Relaxed crystal structures

Ba4Pt3Si (Amm2), relaxed in r2SCAN:
{"group": "Amm2", "cell": {"a": 9.15, "b": 4.824, "c": 11.317}, "sites": [["Ba", "2a", 0, 0, 0.1555], ["Ba", "2b", 0.5, 0, 0.14], ["Ba", "4c", 0.2571, 0, 0.8576], ["Pt", "2b", 0.5, 0, 0.4444], ["Pt", "4c", 0.233, 0, 0.5494], ["Si", "2a", 0, 0, 0.4621]]}

Pt4Hg2Si (P4/mmm), relaxed in r2SCAN:
{"group": "P4/mmm", "cell": {"a": 4.025, "c": 7.232}, "sites": [["Hg", "1a", 0, 0, 0], ["Pt", "4i", 0, 0.5, 0.3035], ["Hg", "1c", 0.5, 0.5, 0], ["Si", "1b", 0, 0, 0.5]]}

Pt5HgSi (P4/mmm), relaxed in r2SCAN:
{"group": "P4/mmm", "cell": {"a": 3.937, "c": 7.252}, "sites": [["Pt", "1a", 0, 0, 0], ["Pt", "4i", 0, 0.5, 0.301], ["Hg", "1c", 0.5, 0.5, 0], ["Si", "1b", 0, 0, 0.5]]}

Ba4Pt3Si (P-6m2), relaxed in r2SCAN:
{"group": "P-6m2", "cell": {"a": 8.862, "c": 4.265}, "sites": [["Ba", "1a", 0, 0, 0], ["Ba", "3j", 0.4983, 0.5017, 0], ["Pt", "3k", 0.1817, 0.8183, 0.5], ["Si", "1d", "1/3", "2/3", 0.5]]}

Ba3Pt3Si (P-62m), relaxed in r2SCAN:
{"group": "P-62m", "cell": {"a": 7.77, "c": 4.22}, "sites": [["Si", "1a", 0, 0, 0], ["Pt", "3f", 0.2954, 0, 0], ["Ba", "3g", 0.6533, 0, 0.5]]}

Ba2Pt2Si (Immm), relaxed in r2SCAN:
{"group": "Immm", "cell": {"a": 4.229, "b": 5.764, "c": 10.478}, "sites": [["Ba", "4i", 0, 0, 0.3136], ["Pt", "4g", 0, 0.2367, 0], ["Si", "2b", 0, 0.5, 0.5]]}

HfPt5Si (P4/mmm), relaxed in PBEsol:
{"group": "P4/mmm", "cell": {"a": 3.979, "c": 6.891}, "sites": [["Pt", "1a", 0, 0, 0], ["Pt", "4i", 0, 0.5, 0.2894], ["Hf", "1c", 0.5, 0.5, 0], ["Si", "1b", 0, 0, 0.5]]}

CePt5Si (P4/mmm), relaxed in r2SCAN:
{"group": "P4/mmm", "cell": {"a": 4.057, "c": 7.161}, "sites": [["Pt", "1a", 0, 0, 0], ["Pt", "4i", 0, 0.5, 0.2997], ["Ce", "1c", 0.5, 0.5, 0], ["Si", "1b", 0, 0, 0.5]]}

PaPt5Si (P4/mmm), relaxed in PBEsol:
{"group": "P4/mmm", "cell": {"a": 4.07, "c": 7.023}, "sites": [["Pt", "1a", 0, 0, 0], ["Pt", "4i", 0, 0.5, 0.2967], ["Pa", "1c", 0.5, 0.5, 0], ["Si", "1b", 0, 0, 0.5]]}

TiPt5Si (P4/mmm), relaxed in PBEsol:
{"group": "P4/mmm", "cell": {"a": 3.931, "c": 6.8}, "sites": [["Pt", "1a", 0, 0, 0], ["Pt", "4i", 0, 0.5, 0.284], ["Ti", "1c", 0.5, 0.5, 0], ["Si", "1b", 0, 0, 0.5]]}

CeRhPt4Si (P4/mmm), relaxed in PBEsol:
{"group": "P4/mmm", "cell": {"a": 3.957, "c": 7.245}, "sites": [["Rh", "1a", 0, 0, 0], ["Pt", "4i", 0, 0.5, 0.2988], ["Ce", "1c", 0.5, 0.5, 0], ["Si", "1b", 0, 0, 0.5]]}

CeCoPt4Si (P4/mmm), relaxed in r2SCAN:
{"group": "P4/mmm", "cell": {"a": 3.987, "c": 7.158}, "sites": [["Co", "1a", 0, 0, 0], ["Pt", "4i", 0, 0.5, 0.2949], ["Ce", "1c", 0.5, 0.5, 0], ["Si", "1b", 0, 0, 0.5]]}

CeIrPt4Si (P4/mmm), relaxed in r2SCAN:
{"group": "P4/mmm", "cell": {"a": 3.996, "c": 7.28}, "sites": [["Ir", "1a", 0, 0, 0], ["Pt", "4i", 0, 0.5, 0.3005], ["Ce", "1c", 0.5, 0.5, 0], ["Si", "1b", 0, 0, 0.5]]}
